Relaxed structures from a DFT study of an O vacancy holding one H in amorphous In-Ga-Zn oxide (In:Ga:Zn = 3:1:2)

They can include metastable forms and reference structures, such as a clean host or a free molecule. Learned potentials proposed many of the starting structures, and made any amorphous part.

A periodic cell (Ga12HIn36O95Zn24, charge +1), relaxed in r2SCAN:
168
Lattice="12.8724 0 0 0 12.8724 0 0 0 12.8724" pbc="T T T"
O 8.305 9.364 0.079
O 4.609 2.292 0.222
O 0.679 3.203 0.15
O 8.952 5.134 0.23
In 2.116 7.71 0.2
In 2.46 11.992 0.339
In 11.56 11.918 0.394
Zn 8.156 11.334 0.472
Zn 2.32 2.133 0.626
O 3.541 10.303 0.735
Ga 11.862 2.456 0.879
Ga 7.191 5.305 1.023
In 5.801 0.855 1.124
O 12.131 5.302 1.07
Zn 8.494 2.454 1.154
O 7.51 7.062 1.346
O 12.203 0.712 1.413
Ga 11.921 8.765 1.444
In 4.636 3.928 1.625
O 10.446 7.659 1.639
Zn 10.311 5.038 1.692
Ga 4.736 7.397 1.693
Ga 0.759 4.437 1.843
O 2.303 0.594 1.924
O 10.209 2.941 1.918
O 2.571 3.732 1.931
O 7.064 3.71 1.872
O 11.421 10.486 1.943
O 2.91 7.31 1.99
In 7.49 8.986 2.076
O 7.237 10.994 2.057
O 7.569 1.099 2.256
O 5.376 5.773 2.286
Zn 4.509 10.551 2.368
O 5.019 12.431 2.613
O 12.663 2.982 2.67
O 5.469 8.77 2.659
O 0.296 8.729 2.813
O 5.009 2.356 2.997
In 0.484 0.925 3.277
O 9.356 5.377 3.333
O 1.104 5.47 3.389
In 3.652 0.91 3.553
Ga 10.889 2.822 3.635
In 7.094 12.352 3.576
In 6.982 2.68 3.688
In 9.879 7.326 3.714
In 1.968 8.052 3.741
O 8.629 8.938 3.813
O 3.282 9.852 3.754
O 0.843 11.86 3.966
Zn 2.337 3.888 4.146
In 12.4 10.222 4.082
Zn 5.73 5.746 4.214
O 11.515 1.29 4.486
O 2.069 1.92 4.576
O 8.863 11.81 4.59
O 8.959 2.624 4.661
O 4.108 4.636 4.717
O 11.586 7.469 4.818
In 4.933 8.869 4.815
O 6.367 10.599 4.836
O 11.244 4.062 5.031
In 12.692 5.678 5.001
O 6.71 0.976 5.097
O 6.836 4.302 5.101
O 3.378 7.387 5.074
Ga 8.186 10.184 5.065
Zn 10.483 12.651 5.107
O 6.225 7.313 5.181
In 2.333 11.018 5.233
In 8.989 4.72 5.331
O 3.829 12.696 5.341
O 1.028 9.28 5.505
O 9.132 6.764 5.839
O 11.488 11.119 5.786
O 1.686 4.935 5.931
Ga 3.297 5.834 5.987
Ga 8.12 1.593 6.094
Zn 5.243 3.727 6.077
Zn 5.392 11.784 6.089
O 4.111 10.185 6.296
In 11.068 2.494 6.541
O 9.686 0.861 6.664
In 2.744 1.052 6.713
Zn 10.793 7.234 6.796
In 7.461 7.507 6.819
O 8.474 9.63 6.801
O 12.64 6.456 7.03
O 1.756 11.963 7.028
O 4.555 2.322 7.137
H 3.895 9.894 7.2
Zn 10.263 10.314 7.167
O 12.497 1.066 7.305
O 9.413 3.937 7.282
O 4.377 5.189 7.359
In 0.673 8.328 7.4
O 7.395 2.219 7.706
Zn 0.892 5.023 7.71
O 11.481 8.924 7.71
In 12.659 11.893 7.67
O 6.378 12.056 7.7
O 1.995 2.616 7.82
O 12.27 3.743 7.806
O 2.605 7.718 7.984
O 6.137 8.644 7.989
O 7.311 5.804 8.115
In 5.732 1.054 8.367
Ga 0.345 2.268 8.452
Ga 7.764 3.918 8.453
O 10.735 11.729 8.46
Zn 9.599 0.619 8.587
In 7.209 10.374 8.573
O 3.613 0.33 8.695
In 3.63 3.657 8.672
O 10.116 6.616 8.667
Zn 4.313 8.55 8.667
Zn 5.52 5.864 8.823
In 10.76 4.563 9.047
In 3.028 11.177 9.003
O 10.509 2.209 9.281
O 1.985 4.978 9.27
O 5.931 3.916 9.426
O 0.931 11.368 9.581
Zn 8.479 6.395 9.739
O 0.298 8.041 9.689
In 10.935 8.29 9.705
O 8.857 9.657 9.708
O 8.432 12.638 9.864
O 8.808 4.406 9.971
In 2.219 6.968 9.953
O 4.477 6.978 9.988
O 0.388 2.042 10.26
O 5.57 1.148 10.443
In 10.06 11.377 10.488
Zn 3.464 1.084 10.559
O 12.206 4.725 10.589
O 6.069 10.22 10.591
O 3.389 3.107 10.685
Ga 11.43 1.778 10.778
Zn 0.74 12.814 10.95
In 0.515 9.741 11.041
Zn 5.638 12.128 11.031
In 1.31 3.904 11.066
O 11.318 9.86 11.066
O 11.671 12.865 11.146
O 7.504 7.189 11.154
Zn 7.594 9.157 11.166
O 3.714 11.621 11.155
O 2.448 8.766 11.283
In 5.691 3.109 11.387
O 10.501 7.039 11.371
Zn 8.118 0.656 11.521
Zn 5.657 6.608 11.554
Zn 9.184 3.75 11.737
In 4.32 9.657 11.744
O 1.605 6.007 11.875
O 2.182 0.807 11.989
In 12.27 6.214 12.06
O 7.744 2.419 12.177
O 10.757 2.624 12.238
O 0.627 11.265 12.534
O 9.584 12.173 12.486
O 5.817 4.92 12.576
O 6.704 12.53 12.57
In 9.099 7.355 12.823
O 4.682 7.801 12.764
O 0.069 8.211 12.848

A periodic cell (Ga12HIn36O95Zn24, charge +1), relaxed in HSE06:
168
Lattice="12.8724 0 0 0 12.8724 0 0 0 12.8724" pbc="T T T"
O 0.067 8.197 0.001
O 0.649 3.187 0.126
O 8.278 9.339 0.089
O 4.671 2.28 0.217
O 8.954 5.132 0.23
In 2.095 7.671 0.187
In 2.448 12 0.338
In 11.57 11.909 0.393
Zn 8.157 11.301 0.472
Zn 2.299 2.128 0.612
O 3.587 10.372 0.738
Ga 11.852 2.431 0.873
Ga 7.19 5.303 1.01
In 5.823 0.833 1.109
O 12.141 5.297 1.077
Zn 8.482 2.474 1.174
O 12.205 0.693 1.407
O 7.522 7.047 1.362
Ga 11.93 8.754 1.47
In 4.644 3.917 1.607
O 10.444 7.668 1.649
Zn 10.312 5.026 1.694
Ga 4.698 7.399 1.705
O 2.584 3.741 1.827
Ga 0.76 4.399 1.829
O 2.311 0.591 1.919
O 10.213 2.936 1.92
O 7.063 3.73 1.894
O 11.46 10.488 1.945
O 2.871 7.368 1.996
In 7.47 8.97 2.081
O 7.225 10.979 2.065
O 7.556 1.108 2.26
O 5.336 5.773 2.276
Zn 4.548 10.575 2.374
O 12.66 2.947 2.647
O 5.041 12.465 2.62
O 5.456 8.759 2.667
O 0.261 8.716 2.878
O 4.991 2.393 3.023
In 0.489 0.928 3.271
O 9.375 5.375 3.344
O 1.096 5.36 3.4
In 3.658 0.926 3.544
Ga 10.9 2.808 3.63
In 7.115 12.355 3.57
In 6.961 2.678 3.693
In 9.874 7.319 3.714
In 1.992 8.156 3.752
O 8.606 8.91 3.81
O 3.301 9.899 3.767
O 0.866 11.875 3.956
In 12.413 10.274 4.072
Zn 2.326 3.89 4.178
Zn 5.717 5.738 4.202
O 11.513 1.276 4.47
O 2.073 1.923 4.55
O 8.873 11.786 4.56
O 8.943 2.633 4.656
O 4.094 4.658 4.739
O 11.563 7.395 4.822
In 4.935 8.879 4.825
O 6.371 10.602 4.835
O 11.252 4.039 5.025
In 12.699 5.657 4.995
O 6.73 0.967 5.091
O 6.826 4.296 5.1
O 3.363 7.412 5.07
Ga 8.185 10.173 5.053
Zn 10.468 12.655 5.118
O 6.196 7.31 5.189
In 2.342 11.056 5.244
In 8.982 4.715 5.32
O 3.835 12.724 5.339
O 1.038 9.323 5.516
O 11.494 11.122 5.777
O 1.687 4.96 5.947
O 9.111 6.747 5.85
Ga 3.289 5.861 5.994
Ga 8.114 1.624 6.096
Zn 5.224 3.747 6.092
Zn 5.405 11.797 6.085
O 4.112 10.202 6.29
In 11.059 2.506 6.535
O 9.676 0.882 6.657
In 2.768 1.052 6.729
Zn 10.791 7.207 6.795
In 7.444 7.491 6.806
O 8.478 9.63 6.787
O 12.651 6.465 7.02
O 1.738 12.01 7.006
O 4.555 2.329 7.161
H 3.89 9.93 7.191
Zn 10.278 10.297 7.172
O 12.46 1.079 7.315
O 9.405 3.933 7.269
O 4.351 5.189 7.375
In 0.678 8.323 7.379
O 7.373 2.237 7.697
Zn 0.883 5.035 7.716
O 11.488 8.9 7.708
In 12.664 11.916 7.661
O 6.367 12.053 7.722
O 1.988 2.605 7.81
O 12.262 3.753 7.8
O 2.593 7.715 7.981
O 6.136 8.636 7.97
O 7.307 5.811 8.124
In 5.734 1.057 8.375
Ga 0.335 2.279 8.44
O 10.757 11.724 8.45
Ga 7.76 3.925 8.453
Zn 9.642 0.625 8.58
In 7.191 10.353 8.552
O 3.622 0.322 8.694
In 3.607 3.654 8.674
O 10.136 6.598 8.69
Zn 4.308 8.563 8.677
Zn 5.507 5.852 8.827
In 3.048 11.176 9.027
In 10.758 4.544 9.052
O 10.528 2.225 9.286
O 1.975 4.978 9.278
O 5.936 3.918 9.442
O 0.946 11.37 9.568
Zn 8.482 6.384 9.745
O 0.322 8.048 9.684
In 10.99 8.249 9.701
O 8.819 9.697 9.703
In 2.221 6.968 9.944
O 8.491 12.677 9.881
O 8.813 4.396 9.964
O 4.47 6.981 9.991
O 0.388 2.049 10.244
O 5.578 1.144 10.439
In 10.066 11.368 10.473
Zn 3.476 1.089 10.563
O 12.194 4.73 10.596
O 6.04 10.194 10.606
O 3.375 3.106 10.677
Ga 11.441 1.777 10.777
Zn 0.737 12.808 10.942
In 0.525 9.748 11.025
O 11.337 9.853 11.001
Zn 5.644 12.116 11.032
In 1.293 3.903 11.058
O 11.673 12.867 11.145
O 7.509 7.182 11.164
Zn 7.588 9.148 11.158
O 3.715 11.624 11.153
O 2.439 8.762 11.307
In 5.715 3.102 11.385
O 10.514 7.061 11.398
Zn 8.154 0.651 11.545
Zn 5.649 6.62 11.568
Zn 9.186 3.744 11.735
In 4.3 9.664 11.762
O 1.587 6.006 11.858
O 2.182 0.798 11.985
In 12.259 6.2 12.079
O 7.753 2.418 12.187
O 10.75 2.603 12.235
O 0.63 11.256 12.526
O 9.609 12.116 12.493
O 5.826 4.914 12.57
O 6.727 12.519 12.563
In 9.098 7.354 12.835
O 4.658 7.804 12.778

A periodic cell (Ga12HIn36O95Zn24, charge +1), relaxed in r2SCAN:
168
Lattice="12.8724 0 0 0 12.8724 0 0 0 12.8724" pbc="T T T"
O 8.244 9.334 0.071
O 4.628 2.245 0.24
O 0.673 3.152 0.158
O 8.938 5.093 0.223
In 2.49 11.95 0.325
In 1.781 7.796 0.406
Zn 8.095 11.295 0.446
In 11.538 11.852 0.421
Zn 2.36 2.102 0.639
O 3.585 10.285 0.758
Ga 11.859 2.392 0.887
Ga 7.188 5.276 1.054
O 12.105 5.277 1.05
In 5.795 0.811 1.183
Zn 8.502 2.417 1.178
O 12.177 0.643 1.448
Ga 11.889 8.684 1.377
O 7.605 7.008 1.468
Ga 4.839 7.376 1.549
In 4.662 3.885 1.645
O 10.407 7.626 1.573
Zn 10.298 4.997 1.672
Ga 0.753 4.398 1.775
O 3.053 7.175 1.833
O 10.235 2.901 1.917
O 2.587 3.691 1.921
O 7.102 3.676 1.911
O 2.314 0.54 1.959
O 11.462 10.378 2.021
In 7.484 8.984 2.076
O 7.269 11.002 2.093
O 5.443 5.745 2.243
O 0.679 8.602 2.222
O 7.582 1.067 2.271
Zn 4.537 10.521 2.388
O 5.484 8.721 2.639
O 12.7 2.937 2.661
O 5.037 12.39 2.7
O 5.019 2.271 3.002
In 0.516 0.808 3.27
O 1.138 5.509 3.266
O 9.46 5.352 3.361
In 3.653 0.821 3.622
Ga 10.941 2.826 3.633
In 9.841 7.344 3.649
In 2.101 7.955 3.578
In 7.121 12.354 3.632
In 6.992 2.663 3.723
O 3.31 9.815 3.736
O 8.596 8.947 3.84
Zn 2.348 3.88 4.039
In 12.401 10.007 4.021
O 0.831 11.747 4.061
Zn 5.813 5.766 4.173
O 11.71 7.726 4.373
O 11.608 1.272 4.5
O 2.105 1.944 4.591
O 9.061 2.628 4.605
O 4.183 4.555 4.634
O 8.887 11.83 4.675
In 12.702 5.84 4.833
In 4.97 8.866 4.803
O 6.372 10.649 4.879
O 11.366 4.072 5.026
O 3.471 7.327 4.993
O 6.843 1.013 5.127
O 6.918 4.33 5.098
Ga 8.179 10.2 5.089
Zn 10.591 12.571 5.086
O 6.311 7.321 5.179
O 1.044 8.993 5.174
In 9.095 4.689 5.337
In 2.317 10.813 5.32
O 3.615 12.624 5.492
O 11.49 10.998 5.733
O 1.677 4.986 5.804
Ga 3.346 5.75 5.828
O 9.288 6.776 5.794
Ga 8.31 1.605 6.062
Zn 5.327 3.797 6.109
Zn 5.242 11.678 6.189
O 4.131 10.033 6.348
In 11.415 2.375 6.453
O 9.91 0.906 6.644
In 2.844 1.384 6.664
O 12.664 6.573 6.845
In 7.593 7.499 6.774
O 8.417 9.623 6.84
Zn 10.791 7.148 6.925
O 4.744 2.251 6.969
Zn 10.247 10.349 7.126
O 0.174 1.011 7.264
O 9.386 3.987 7.293
O 4.438 5.34 7.281
In 0.569 8.559 7.25
O 1.374 10.659 7.261
Zn 0.902 5.089 7.587
O 11.364 8.896 7.697
O 7.643 2.091 7.765
O 12.383 3.683 7.777
In 12.675 11.873 7.809
O 6.217 12.039 7.81
O 2.246 2.961 7.882
O 7.283 5.842 8.134
O 2.57 7.979 8.112
O 6.143 8.463 8.093
Zn 4.401 9.322 8.091
In 5.825 1.189 8.371
Ga 7.726 3.927 8.45
O 10.705 11.784 8.424
Ga 0.646 2.341 8.473
Zn 5.49 6.574 8.533
O 3.211 0.407 8.605
Zn 9.479 0.756 8.569
H 2.501 8.852 8.553
In 7.217 10.412 8.633
O 10.173 6.543 8.7
In 3.781 4.183 8.944
In 10.745 4.438 8.987
In 2.941 11.259 9.055
O 10.611 2.191 9.221
O 5.967 3.608 9.348
O 1.821 5.139 9.265
O 0.309 8.145 9.618
In 10.927 8.302 9.723
O 8.835 9.662 9.736
O 0.902 11.489 9.714
Zn 8.527 6.335 9.77
O 8.413 12.665 9.857
O 8.797 4.344 9.97
O 4.314 6.276 10.023
In 2.192 7.004 10.099
O 0.463 2.064 10.26
O 5.376 1.076 10.397
Zn 3.323 1.245 10.431
In 10.054 11.424 10.452
O 12.119 4.635 10.593
O 6.055 10.229 10.561
Ga 11.485 1.813 10.755
O 3.337 3.225 10.758
In 0.493 9.77 11.039
O 11.296 9.918 11.025
Zn 5.542 12.112 11.034
Zn 0.729 0.004 11.069
In 1.272 3.971 11.104
O 7.468 7.131 11.122
O 11.66 0.031 11.183
Zn 7.517 9.093 11.16
O 3.647 11.527 11.179
O 10.387 7.009 11.311
In 5.725 3.013 11.403
O 2.415 8.702 11.431
Zn 5.63 6.425 11.461
Zn 8.135 0.593 11.576
Zn 9.18 3.708 11.739
In 4.317 9.597 11.766
O 2.236 0.806 12.011
O 1.469 6.015 11.966
In 12.139 6.154 12.024
O 7.749 2.363 12.186
O 10.761 2.587 12.234
O 9.57 12.119 12.5
O 5.854 4.822 12.593
O 12.694 8.204 12.623
O 0.613 11.234 12.6
O 6.651 12.509 12.563
O 5.062 7.861 12.664
In 9.03 7.324 12.803

A periodic cell (Ga12HIn36O95Zn24, charge +1), relaxed in HSE06:
168
Lattice="12.8724 0 0 0 12.8724 0 0 0 12.8724" pbc="T T T"
O 0.65 3.14 0.15
O 8.236 9.325 0.093
O 4.699 2.238 0.218
O 8.94 5.099 0.236
In 2.5 11.956 0.337
In 1.762 7.747 0.407
In 11.545 11.838 0.402
Zn 8.115 11.284 0.466
Zn 2.339 2.095 0.642
O 3.62 10.331 0.768
Ga 11.844 2.371 0.885
Ga 7.183 5.273 1.044
O 12.109 5.269 1.051
In 5.817 0.802 1.176
Zn 8.492 2.438 1.204
O 12.168 0.621 1.432
O 7.564 7.012 1.446
Ga 11.874 8.643 1.373
In 4.671 3.866 1.615
Ga 4.84 7.372 1.552
O 10.383 7.61 1.589
Zn 10.298 5.015 1.691
Ga 0.745 4.355 1.765
O 3.047 7.212 1.842
O 10.24 2.903 1.918
O 2.605 3.677 1.865
O 7.099 3.692 1.929
O 2.313 0.532 1.968
O 11.468 10.355 1.967
In 7.48 8.979 2.093
O 7.278 10.998 2.116
O 5.414 5.729 2.231
O 0.665 8.579 2.216
O 7.57 1.075 2.282
Zn 4.564 10.534 2.4
O 12.695 2.89 2.647
O 5.482 8.716 2.646
O 5.043 12.418 2.698
O 5.007 2.287 3.002
In 0.513 0.802 3.252
O 1.138 5.4 3.27
O 9.465 5.365 3.385
In 3.652 0.837 3.622
Ga 10.929 2.801 3.635
In 2.129 8.034 3.563
In 7.091 12.364 3.64
In 6.972 2.669 3.728
In 9.851 7.348 3.684
O 3.314 9.855 3.741
O 8.591 8.939 3.847
In 12.402 10.023 3.937
Zn 2.353 3.874 4.033
O 0.812 11.761 4.053
Zn 5.808 5.748 4.162
O 11.741 7.627 4.34
O 11.608 1.243 4.487
O 2.119 1.944 4.598
O 9.059 2.636 4.591
O 4.175 4.563 4.652
O 8.81 11.88 4.711
In 12.715 5.798 4.82
In 4.959 8.873 4.806
O 6.359 10.638 4.886
O 11.378 4.03 5.027
O 3.441 7.349 5
O 6.845 1.042 5.124
O 6.912 4.321 5.104
O 1.027 9.031 5.109
Ga 8.184 10.214 5.086
Zn 10.572 12.539 5.061
O 6.279 7.316 5.174
In 9.092 4.681 5.337
In 2.286 10.846 5.323
O 11.282 10.828 5.498
O 3.602 12.636 5.49
O 1.676 5.009 5.82
Ga 3.339 5.762 5.823
O 9.278 6.768 5.81
Ga 8.33 1.608 6.042
Zn 5.308 3.798 6.125
Zn 5.221 11.658 6.201
O 4.085 10.038 6.323
In 11.491 2.332 6.424
O 9.938 0.931 6.63
In 2.881 1.386 6.684
In 7.571 7.505 6.745
O 12.669 6.59 6.823
O 8.402 9.604 6.828
Zn 10.784 7.114 6.948
O 4.78 2.218 6.978
In 0.53 8.587 7.139
Zn 10.287 10.319 7.098
O 1.253 10.657 7.214
O 0.193 1.012 7.308
O 9.355 4.034 7.301
O 4.42 5.344 7.289
Zn 0.892 5.121 7.594
O 11.374 8.866 7.712
O 7.674 2.097 7.758
O 12.393 3.679 7.758
O 6.198 12.021 7.83
O 2.28 2.976 7.876
O 6.084 8.472 8.042
In 12.749 11.928 8.014
O 7.292 5.882 8.142
O 2.5 8.055 8.132
Zn 4.291 9.281 8.055
In 5.885 1.186 8.366
O 10.751 11.764 8.381
Ga 0.681 2.374 8.475
Ga 7.738 3.955 8.451
Zn 5.492 6.576 8.528
O 3.136 0.415 8.63
Zn 9.488 0.817 8.553
H 2.321 8.888 8.599
In 7.149 10.345 8.603
O 10.218 6.524 8.736
In 3.775 4.215 8.969
In 10.751 4.418 8.977
In 3.031 11.278 9.131
O 10.642 2.216 9.22
O 1.817 5.155 9.273
O 5.984 3.632 9.353
O 0.319 8.124 9.694
In 11.007 8.258 9.736
O 8.781 9.717 9.726
Zn 8.547 6.339 9.777
O 0.982 11.466 9.78
O 8.485 12.742 9.876
O 8.811 4.348 9.972
O 4.306 6.299 10.018
In 2.181 7.01 10.114
O 0.481 2.079 10.254
O 5.394 1.084 10.371
Zn 3.34 1.278 10.436
In 10.042 11.414 10.404
O 12.12 4.633 10.592
O 6.032 10.213 10.576
Ga 11.509 1.817 10.747
O 3.32 3.247 10.759
O 11.312 9.929 10.96
Zn 5.583 12.118 11.043
Zn 0.744 0.008 11.11
O 11.678 0.028 11.137
In 1.266 3.976 11.108
O 7.477 7.144 11.121
In 0.501 9.754 11.079
Zn 7.526 9.11 11.169
O 3.687 11.549 11.222
O 10.393 7.028 11.343
In 5.787 3.005 11.394
Zn 5.632 6.436 11.466
O 2.421 8.693 11.469
Zn 8.211 0.599 11.619
Zn 9.2 3.719 11.743
In 4.314 9.603 11.793
O 2.258 0.805 12.026
O 1.459 6.005 11.97
In 12.127 6.132 12.029
O 7.777 2.374 12.196
O 10.765 2.565 12.226
O 9.601 12.079 12.489
O 5.871 4.816 12.576
O 12.688 8.182 12.63
O 0.624 11.239 12.61
O 6.696 12.52 12.566
O 5.042 7.858 12.671
In 9.014 7.324 12.811

A periodic cell (Ga12HIn36O95Zn24, charge +1), relaxed in r2SCAN:
168
Lattice="12.8724 0 0 0 12.8724 0 0 0 12.8724" pbc="T T T"
O 0.703 3.149 0.12
O 8.348 9.341 0.101
O 8.929 5.078 0.239
In 2.531 12.005 0.24
O 4.573 2.399 0.316
In 11.578 11.868 0.402
Zn 8.187 11.329 0.516
Zn 2.386 2.162 0.621
In 1.861 8.646 0.6
O 3.39 10.177 0.703
Ga 11.889 2.432 0.857
Ga 7.12 5.31 1.03
O 12.161 5.276 1.035
In 5.786 0.902 1.168
Zn 8.464 2.5 1.213
O 12.197 0.672 1.42
Ga 11.856 8.719 1.362
O 7.72 6.983 1.528
Ga 4.72 7.436 1.473
Zn 10.337 5.018 1.627
O 10.466 7.57 1.579
O 2.925 7.295 1.706
Ga 0.773 4.437 1.814
O 2.288 0.54 1.901
O 10.232 2.912 1.892
O 6.998 3.725 1.941
O 2.505 3.696 2.017
In 4.572 3.891 2
In 7.444 8.959 2.034
O 11.4 10.411 1.968
O 5.383 5.833 2.113
O 7.356 10.986 2.126
O 7.583 1.104 2.291
Zn 4.421 10.485 2.324
O 0.591 8.761 2.398
O 5.434 8.762 2.572
O 4.982 12.313 2.578
O 12.69 2.969 2.655
O 5.064 2.074 2.978
In 0.494 0.811 3.253
O 1.094 5.615 3.343
O 9.587 5.304 3.379
In 3.601 0.747 3.565
Ga 10.945 2.845 3.597
In 9.788 7.323 3.62
In 2.036 7.729 3.594
In 7.081 12.369 3.591
O 3.244 9.73 3.689
In 6.961 2.688 3.762
O 8.613 8.972 3.789
In 12.413 9.926 4.035
O 0.81 11.727 4.066
Zn 2.364 3.996 4.247
Zn 5.519 5.894 4.159
O 4.296 4.35 4.258
O 11.624 7.746 4.449
O 11.574 1.262 4.455
O 2.111 1.932 4.593
O 9.025 2.598 4.614
In 4.952 8.876 4.728
O 8.833 11.87 4.715
O 3.652 7.121 4.821
In 12.609 5.847 4.887
O 6.359 10.653 4.854
O 11.362 4.039 5.032
O 6.37 7.38 5.005
Ga 8.175 10.198 5.039
Zn 10.586 12.547 5.041
O 6.904 4.36 5.108
O 6.76 0.969 5.154
O 1.085 8.855 5.216
In 9.053 4.668 5.325
In 2.286 10.732 5.274
O 3.606 12.585 5.443
O 11.469 10.97 5.722
O 9.255 6.75 5.785
Zn 5.192 3.918 5.949
O 1.786 5.115 5.878
Ga 8.286 1.517 6.019
Zn 5.201 11.635 6.072
O 4.104 9.993 6.318
In 11.331 2.37 6.427
Ga 3.103 6.326 6.38
O 9.887 0.86 6.628
In 2.821 1.306 6.615
In 7.513 7.417 6.686
O 8.383 9.596 6.798
O 12.599 6.523 6.885
Zn 10.756 7.199 6.899
O 4.62 2.446 7.047
Zn 10.211 10.308 7.129
O 0.063 0.949 7.218
O 4.46 5.359 7.243
O 1.376 10.65 7.226
O 9.397 3.975 7.289
In 0.647 8.498 7.323
Zn 0.844 5.055 7.62
O 7.652 2.049 7.725
O 12.343 3.662 7.741
O 2.633 7.609 7.684
O 11.394 8.904 7.706
In 12.61 11.806 7.704
O 2.103 2.797 7.824
O 6.038 8.407 7.937
O 6.063 11.962 7.882
Zn 4.062 9.008 7.995
O 7.271 5.818 8.127
In 5.808 1.405 8.424
Ga 0.493 2.255 8.446
Ga 7.764 3.911 8.414
H 5.245 11.791 8.388
O 10.671 11.759 8.406
O 3.419 0.3 8.53
Zn 9.493 0.747 8.562
Zn 5.491 6.479 8.591
In 7.158 10.114 8.574
In 3.738 3.903 8.66
O 10.147 6.558 8.693
In 10.762 4.459 9.001
In 2.882 11.144 8.985
O 2.002 5.107 9.148
O 10.65 2.172 9.198
O 5.995 3.561 9.292
O 0.419 8.146 9.52
Zn 8.505 6.328 9.734
In 10.915 8.277 9.713
O 8.859 9.645 9.702
O 0.902 11.529 9.658
O 8.441 12.73 9.896
O 8.803 4.339 9.954
O 4.407 6.944 10.066
In 2.252 7.01 10.065
O 0.455 2.049 10.246
O 5.435 1.073 10.432
Zn 3.396 1.15 10.396
In 10.041 11.429 10.436
O 12.185 4.675 10.523
O 6.121 10.241 10.494
O 3.427 3.166 10.609
Ga 11.474 1.808 10.767
In 0.497 9.791 10.941
Zn 0.748 0.053 11.001
In 1.334 3.964 11.025
O 11.317 9.916 10.956
O 7.584 7.217 11.109
Zn 5.637 12.109 11.082
O 11.693 0.022 11.193
Zn 7.608 9.182 11.226
O 3.737 11.541 11.208
In 5.646 3.102 11.427
O 10.549 7.026 11.37
O 2.389 8.781 11.363
Zn 5.717 6.587 11.462
In 4.329 9.53 11.548
Zn 8.154 0.639 11.614
Zn 9.139 3.718 11.742
O 1.553 5.932 11.79
O 2.263 0.839 11.947
In 12.343 6.199 12.029
O 7.703 2.39 12.229
O 10.758 2.616 12.217
O 5.995 4.944 12.408
O 9.599 12.132 12.479
O 0.667 11.167 12.605
O 6.687 12.527 12.624
O 5.221 8.042 12.69
O 12.814 8.286 12.684
In 9.098 7.289 12.797
